Relaxed surfaces of Rb2CuF5 (P4/mmm)

Miller indices refer to the conventional cell with roughly a = 6.2 Å, c = 4.0 Å. A slab's termination, or an adsorbate's site, needn't be the most stable one. Unless it was free, the lattice is the bulk crystal's, which may come from another functional.

A (100) slab with O added as an adsorbate (4 Cu, 20 F, 1 O and 8 Rb atoms, net moment 2 μB), relaxed in r2SCAN with the first 17 atoms held:
33
Lattice="6.1743 0 0 0 7.6746 0 0 0 28.2486" pbc="T T F"
Rb 0 1.918 6.988
F 1.345 0.122 8.471
F 4.829 0.122 8.471
F 1.345 3.715 8.471
F 4.829 3.715 8.471
Rb 3.087 5.756 9.591
F 0 5.756 9.664
Cu 0 3.85 9.781
Cu 0 7.661 9.781
F 0 1.919 9.914
Rb 3.087 1.919 10.001
F 1.325 3.914 11.108
F 4.85 3.914 11.108
F 1.325 7.598 11.108
F 4.85 7.598 11.108
Rb 0 1.919 12.883
Rb 0 5.756 12.865
F 1.325 0.079 14.642
F 4.849 0.079 14.642
F 1.328 3.759 14.647
F 4.847 3.759 14.647
F 0 5.753 15.831
Rb 3.087 5.772 15.782
Cu 0 0.011 15.969
Cu 0 3.826 15.96
F 0.001 1.92 16.09
Rb 3.087 1.901 16.227
F 1.337 3.965 17.276
F 4.839 3.964 17.275
F 1.34 7.545 17.277
F 4.835 7.545 17.277
O 3.089 3.954 18.774
Rb 0 5.772 18.813

A (100) slab with O added as an adsorbate (4 Cu, 20 F, 1 O and 8 Rb atoms), relaxed in r2SCAN with the first 17 atoms held:
33
Lattice="6.1743 0 0 0 7.6746 0 0 0 28.2486" pbc="T T F"
Rb 0 1.918 6.988
F 1.345 0.122 8.471
F 4.829 0.122 8.471
F 1.345 3.715 8.471
F 4.829 3.715 8.471
Rb 3.087 5.756 9.591
F 0 5.756 9.664
Cu 0 3.85 9.781
Cu 0 7.661 9.781
F 0 1.919 9.914
Rb 3.087 1.919 10.001
F 1.325 3.914 11.108
F 4.85 3.914 11.108
F 1.325 7.598 11.108
F 4.85 7.598 11.108
Rb 0 1.919 12.883
Rb 0 5.756 12.865
F 1.316 0.238 14.735
F 4.862 0.23 14.731
F 1.316 3.602 14.735
F 4.862 3.61 14.731
F 0.007 5.758 15.658
Rb 3.087 5.757 15.709
Cu 0.001 3.852 16.051
Cu 0.001 7.663 16.051
Rb 3.088 1.92 16.334
O 6.171 1.919 16.544
F 1.366 4.125 17.316
F 4.807 4.132 17.311
F 1.366 7.39 17.316
F 4.807 7.383 17.311
F 6.158 1.92 17.963
Rb 0.002 5.758 18.906

A (100) slab with O added as an adsorbate (4 Cu, 20 F, 1 O and 8 Rb atoms), relaxed in r2SCAN with the first 17 atoms held:
33
Lattice="6.1743 0 0 0 7.6746 0 0 0 28.2486" pbc="T T F"
Rb 0 1.918 6.988
F 1.345 0.122 8.471
F 4.829 0.122 8.471
F 1.345 3.715 8.471
F 4.829 3.715 8.471
Rb 3.087 5.756 9.591
F 0 5.756 9.664
Cu 0 3.85 9.781
Cu 0 7.661 9.781
F 0 1.919 9.914
Rb 3.087 1.919 10.001
F 1.325 3.914 11.108
F 4.85 3.914 11.108
F 1.325 7.598 11.108
F 4.85 7.598 11.108
Rb 0 1.919 12.883
Rb 0 5.756 12.865
F 1.428 0.025 14.502
F 1.323 3.817 14.594
F 4.859 3.799 14.664
F 4.861 0.045 14.756
Rb 3.121 5.726 15.784
Cu 0.126 0.015 15.91
F 0.042 1.915 16.013
Rb 3.094 1.974 16.021
Cu 0.038 3.826 15.973
F 0.003 5.772 15.971
F 1.454 3.881 17.214
F 1.408 7.613 17.223
F 4.939 3.896 17.335
F 4.824 0.18 17.627
O 4.171 6.822 18.366
Rb 0.471 5.647 18.868

A (100) slab (4 Cu, 20 F and 8 Rb atoms), relaxed in r2SCAN with the first 17 atoms held:
32
Lattice="6.1743 0 0 0 7.6746 0 0 0 28.2486" pbc="T T F"
Rb 0 1.918 6.988
F 1.345 0.122 8.471
F 4.829 0.122 8.471
F 1.345 3.715 8.471
F 4.829 3.715 8.471
Rb 3.087 5.756 9.591
F 0 5.756 9.664
Cu 0 3.85 9.781
Cu 0 7.661 9.781
F 0 1.919 9.914
Rb 3.087 1.919 10.001
F 1.325 3.914 11.108
F 4.85 3.914 11.108
F 1.325 7.598 11.108
F 4.85 7.598 11.108
Rb 0 1.919 12.883
Rb 0 5.756 12.865
F 1.325 0.08 14.642
F 4.85 0.079 14.642
F 1.325 3.758 14.642
F 4.85 3.756 14.642
F 0 5.755 15.831
Rb 3.088 5.755 15.751
Cu 0.001 0.013 15.97
Cu 0.001 3.824 15.97
F 0.001 1.918 16.095
Rb 3.088 1.919 16.167
F 1.345 3.964 17.279
F 4.83 3.962 17.28
F 1.345 7.549 17.28
F 4.83 7.548 17.28
Rb 0.001 5.755 18.767
